Relaxed structures from a DFT study of the Au vacancy on Al/Au-terminated fluorite AuAl2(110)

They can include metastable forms and reference structures, such as a clean host or a free molecule. Learned potentials proposed many of the starting structures, and made any amorphous part.

A slab (40 Al and 19 Au atoms), relaxed in r2SCAN with the first 24 atoms held:
59
Lattice="8.5024 -6.0121 0 8.5024 6.0121 0 0 0 24" pbc="T T F"
Al 6.377 -4.509 6.5
Al 2.126 -1.503 6.5
Al 6.377 -1.503 6.5
Al 10.628 -1.503 6.5
Au 0 0 6.5
Au 4.251 0 6.5
Au 8.502 0 6.5
Au 12.754 0 6.5
Al 2.126 1.503 6.5
Al 6.377 1.503 6.5
Al 10.628 1.503 6.5
Al 6.377 4.509 6.5
Al 8.502 -4.509 8.626
Au 6.377 -3.006 8.626
Au 10.628 -3.006 8.626
Al 4.251 -1.503 8.626
Al 8.502 -1.503 8.626
Al 12.754 -1.503 8.626
Al 4.251 1.503 8.626
Al 8.502 1.503 8.626
Al 12.754 1.503 8.626
Au 6.377 3.006 8.626
Au 10.628 3.006 8.626
Al 8.502 4.509 8.626
Al 2.168 -1.478 10.718
Al 14.837 -1.478 10.718
Au 4.301 -0.007 10.746
Au 12.704 -0.008 10.746
Al 2.134 1.455 10.701
Al 14.87 1.455 10.701
Au 8.502 6.011 10.702
Al 6.41 -1.516 10.752
Al 10.594 -1.517 10.753
Au 8.502 0.01 10.761
Al 6.397 1.517 10.764
Al 10.608 1.516 10.764
Al 8.502 4.454 12.71
Au 6.438 -3.102 12.809
Au 10.565 -3.105 12.81
Al 8.502 -1.585 12.847
Al 4.269 1.559 12.805
Al 12.736 1.56 12.804
Al 4.345 -1.546 12.863
Al 12.658 -1.547 12.862
Al 8.502 1.548 12.851
Au 6.367 3.082 12.93
Au 10.637 3.081 12.929
Al 8.501 -4.762 13.106
Al 1.91 -0.761 14.406
Al 15.095 -0.765 14.409
Al 6.422 1.34 14.825
Al 10.582 1.34 14.824
Au 8.502 -0.081 14.893
Au 4.3 0.028 14.895
Au 12.705 0.029 14.893
Al 6.385 -1.569 15.011
Al 10.62 -1.569 15.012
Al 6.029 -4.225 15.141
Al 10.982 -4.221 15.145

A slab (40 Al and 19 Au atoms), relaxed in r2SCAN with the first 24 atoms held:
59
Lattice="8.5024 -6.0121 0 8.5024 6.0121 0 0 0 24" pbc="T T F"
Al 6.377 -4.509 6.5
Al 2.126 -1.503 6.5
Al 6.377 -1.503 6.5
Al 10.628 -1.503 6.5
Au 0 0 6.5
Au 4.251 0 6.5
Au 8.502 0 6.5
Au 12.754 0 6.5
Al 2.126 1.503 6.5
Al 6.377 1.503 6.5
Al 10.628 1.503 6.5
Al 6.377 4.509 6.5
Al 8.502 -4.509 8.626
Au 6.377 -3.006 8.626
Au 10.628 -3.006 8.626
Al 4.251 -1.503 8.626
Al 8.502 -1.503 8.626
Al 12.754 -1.503 8.626
Al 4.251 1.503 8.626
Al 8.502 1.503 8.626
Al 12.754 1.503 8.626
Au 6.377 3.006 8.626
Au 10.628 3.006 8.626
Al 8.502 4.509 8.626
Al 10.586 -4.534 10.718
Al 2.117 -1.455 10.701
Al 6.385 -1.454 10.7
Au 4.251 0.002 10.702
Au 8.551 0.007 10.747
Au 16.955 0.008 10.746
Al 6.419 1.479 10.718
Al 10.648 -1.516 10.764
Al 14.859 -1.516 10.764
Au 12.753 -0.01 10.761
Al 10.661 1.516 10.752
Al 14.845 1.517 10.753
Al 4.25 1.558 12.71
Au 6.313 -2.907 12.809
Al 8.519 -1.557 12.805
Al 12.753 1.585 12.847
Au 10.689 3.103 12.809
Al 8.484 4.453 12.805
Al 8.406 -4.463 12.861
Au 10.618 -3.08 12.929
Al 12.753 -1.547 12.852
Al 8.596 1.547 12.862
Au 6.385 2.931 12.93
Al 4.25 -1.249 13.108
Al 2.339 0.765 14.407
Al 6.162 0.764 14.407
Al 10.673 -1.339 14.825
Al 14.833 -1.339 14.826
Au 8.551 -0.026 14.895
Au 16.954 -0.026 14.893
Au 12.753 0.081 14.893
Al 6.367 -4.441 15.011
Al 10.636 1.571 15.012
Al 6.727 -1.787 15.142
Al 10.277 4.226 15.14

A slab (80 Al and 40 Au atoms), relaxed in r2SCAN with the first 48 atoms held:
120
Lattice="8.5024 -12.0242 0 8.5024 12.0242 0 0 0 24" pbc="T T F"
Al 6.377 -7.515 6.5
Al 10.628 -7.515 6.5
Au 4.251 -6.012 6.5
Au 8.502 -6.012 6.5
Al 6.377 -4.509 6.5
Al 10.628 -4.509 6.5
Al 2.126 -1.503 6.5
Al 6.377 -1.503 6.5
Al 10.628 -1.503 6.5
Al 14.879 -1.503 6.5
Au 0 0 6.5
Au 4.251 0 6.5
Au 8.502 0 6.5
Au 12.754 0 6.5
Al 2.126 1.503 6.5
Al 6.377 1.503 6.5
Al 10.628 1.503 6.5
Al 14.879 1.503 6.5
Al 6.377 4.509 6.5
Al 10.628 4.509 6.5
Au 4.251 6.012 6.5
Au 8.502 6.012 6.5
Al 6.377 7.515 6.5
Al 10.628 7.515 6.5
Al 8.502 -10.521 8.626
Au 6.377 -9.018 8.626
Al 8.502 -7.515 8.626
Al 4.251 -4.509 8.626
Al 8.502 -4.509 8.626
Al 12.754 -4.509 8.626
Au 2.126 -3.006 8.626
Au 6.377 -3.006 8.626
Au 10.628 -3.006 8.626
Al 4.251 -1.503 8.626
Al 8.502 -1.503 8.626
Al 12.754 -1.503 8.626
Al 4.251 1.503 8.626
Al 8.502 1.503 8.626
Al 12.754 1.503 8.626
Au 2.126 3.006 8.626
Au 6.377 3.006 8.626
Au 10.628 3.006 8.626
Al 4.251 4.509 8.626
Al 8.502 4.509 8.626
Al 12.754 4.509 8.626
Al 8.502 7.515 8.626
Au 6.377 9.018 8.626
Al 8.502 10.521 8.626
Al 6.377 -7.488 10.737
Al 10.628 -7.487 10.737
Au 4.251 -6.012 10.745
Au 8.502 -6.012 10.745
Al 6.377 -4.537 10.737
Al 10.628 -4.537 10.737
Al 2.126 -1.475 10.737
Al 6.377 -1.475 10.737
Al 10.628 -1.475 10.737
Al 14.879 -1.475 10.737
Au 0 0 10.745
Au 4.251 0 10.745
Au 8.502 0 10.745
Au 12.754 0 10.745
Al 2.126 1.475 10.737
Al 6.377 1.475 10.737
Al 10.628 1.475 10.737
Al 14.879 1.475 10.737
Al 6.377 4.537 10.737
Al 10.628 4.537 10.737
Au 4.251 6.012 10.745
Au 8.502 6.012 10.745
Al 6.377 7.487 10.737
Al 10.628 7.487 10.737
Au 6.377 -9.018 12.836
Au 2.126 -3.006 12.836
Au 6.377 -3.006 12.836
Au 10.628 -3.006 12.836
Au 2.126 3.006 12.836
Au 6.377 3.006 12.836
Au 10.628 3.006 12.836
Au 6.377 9.018 12.836
Al 8.502 -10.503 12.864
Al 8.502 -7.533 12.864
Al 4.251 -4.491 12.864
Al 8.502 -4.491 12.864
Al 12.754 -4.491 12.864
Al 4.251 -1.521 12.864
Al 8.502 -1.521 12.864
Al 12.754 -1.521 12.864
Al 4.251 1.521 12.864
Al 8.502 1.521 12.864
Al 12.754 1.521 12.864
Al 4.251 4.491 12.864
Al 8.502 4.491 12.864
Al 12.754 4.491 12.864
Al 8.502 7.533 12.864
Al 8.502 10.503 12.864
Au 4.251 -6.012 14.934
Au 8.502 -6.012 14.934
Au 0 0 14.934
Au 4.251 0 14.934
Au 8.502 0 14.934
Au 12.754 0 14.934
Au 4.251 6.012 14.934
Au 8.502 6.012 14.934
Al 6.377 -7.507 14.969
Al 10.628 -7.507 14.969
Al 6.377 -4.517 14.969
Al 10.628 -4.517 14.969
Al 2.126 -1.495 14.969
Al 6.377 -1.495 14.969
Al 10.628 -1.495 14.969
Al 14.879 -1.495 14.969
Al 2.126 1.495 14.969
Al 6.377 1.495 14.969
Al 10.628 1.495 14.969
Al 14.879 1.495 14.969
Al 6.377 4.517 14.969
Al 10.628 4.517 14.969
Al 6.377 7.507 14.969
Al 10.628 7.507 14.969
